Relaxed structures: I4/mmm In(001) on Fm-3m PrN(100)

5 cells of In(001) on 4 of PrN(100), with [2-10] along [011]; the film is strained by −0.5% and −0.5% in the plane and +1.5% along its normal. The learned potential PET-MAD placed the film on the substrate, for up to three pairs of terminations. DFT then relaxed up to 6 Å on each side of the interface, with the rest of the substrate held and the rest of the film rigid, and the same atoms of each slab alone.

The interface (In25N36Pr36), relaxed in r2SCAN+rVV10:
97
Lattice="7.3572 0 0 0 7.3572 0 0 0 48" pbc="T T F"
Pr 0.002 0.002 7.412
Pr 3.68 0.002 7.412
Pr 0.002 3.68 7.412
Pr 3.68 3.68 7.412
N 1.835 1.831 7.52
N 5.514 1.831 7.52
N 1.835 5.51 7.52
N 5.514 5.51 7.52
N 3.676 0.002 9.886
N 7.355 0.002 9.886
N 3.676 3.681 9.886
N 7.355 3.681 9.886
Pr 1.841 1.839 9.977
Pr 5.519 1.839 9.977
Pr 1.841 5.518 9.977
Pr 5.519 5.518 9.977
Pr 0 0 12.61
Pr 3.679 0 12.61
N 1.839 1.839 12.61
N 5.518 1.839 12.61
Pr 0 3.679 12.61
Pr 3.679 3.679 12.61
N 1.839 5.518 12.61
N 5.518 5.518 12.61
N 0 0 15.211
N 3.679 0 15.211
Pr 1.839 1.839 15.211
Pr 5.518 1.839 15.211
N 0 3.679 15.211
N 3.679 3.679 15.211
Pr 1.839 5.518 15.211
Pr 5.518 5.518 15.211
Pr 0 0 17.812
Pr 3.679 0 17.812
N 1.839 1.839 17.812
N 5.518 1.839 17.812
Pr 0 3.679 17.812
Pr 3.679 3.679 17.812
N 1.839 5.518 17.812
N 5.518 5.518 17.812
N 0 0 20.413
N 3.679 0 20.413
Pr 1.839 1.839 20.413
Pr 5.518 1.839 20.413
N 0 3.679 20.413
N 3.679 3.679 20.413
Pr 1.839 5.518 20.413
Pr 5.518 5.518 20.413
Pr 0 0 23.015
Pr 3.679 0 23.015
N 1.839 1.839 23.015
N 5.518 1.839 23.015
Pr 0 3.679 23.015
Pr 3.679 3.679 23.015
N 1.839 5.518 23.015
N 5.518 5.518 23.015
Pr 1.834 1.828 25.597
Pr 5.529 1.834 25.597
Pr 1.829 5.524 25.597
Pr 5.524 5.529 25.597
N 3.68 0 25.687
N 0 3.678 25.687
N 3.679 3.678 25.65
N 0.001 7.356 25.671
N 1.814 1.84 28.141
N 5.516 1.813 28.141
Pr 3.679 3.679 28.068
N 1.843 5.54 28.142
N 5.541 5.514 28.142
Pr 0.001 3.677 28.164
Pr 0.002 7.356 28.188
Pr 3.681 7.356 28.164
In 2.095 2.032 30.455
In 5.317 2.09 30.454
In 2.035 5.274 30.458
In 5.278 5.315 30.457
In 7.355 0.011 31.525
In 3.665 3.724 33.052
In 5.072 0.937 33.433
In 0.861 2.359 33.403
In 6.455 5.12 33.45
In 2.311 6.533 33.42
In 7.326 0.003 35.931
In 2.912 1.474 35.931
In 5.855 2.946 35.931
In 1.44 4.417 35.931
In 4.383 5.889 35.931
In 5.12 0.731 38.29
In 0.705 2.203 38.29
In 3.648 3.674 38.29
In 6.591 5.146 38.29
In 2.177 6.617 38.29
In 7.327 0.001 40.667
In 2.913 1.472 40.667
In 5.856 2.944 40.667
In 1.441 4.415 40.667
In 4.384 5.887 40.667

The strained slab of I4/mmm In(001) alone (In25), relaxed in r2SCAN+rVV10:
25
Lattice="7.3572 0 0 0 7.3572 0 0 0 23.04" pbc="T T F"
In 7.335 0.032 6.417
In 2.92 1.503 6.414
In 5.863 2.975 6.416
In 1.448 4.447 6.418
In 4.393 5.918 6.416
In 5.128 0.77 8.913
In 0.714 2.241 8.914
In 3.657 3.712 8.913
In 6.599 5.184 8.915
In 2.186 6.656 8.914
In 7.338 0.056 11.522
In 2.923 1.527 11.522
In 5.866 2.999 11.522
In 1.452 4.47 11.522
In 4.395 5.941 11.522
In 5.131 0.784 13.881
In 0.717 2.256 13.881
In 3.66 3.727 13.881
In 6.602 5.199 13.881
In 2.188 6.67 13.881
In 7.339 0.054 16.258
In 2.924 1.525 16.258
In 5.867 2.997 16.258
In 1.453 4.468 16.258
In 4.396 5.939 16.258
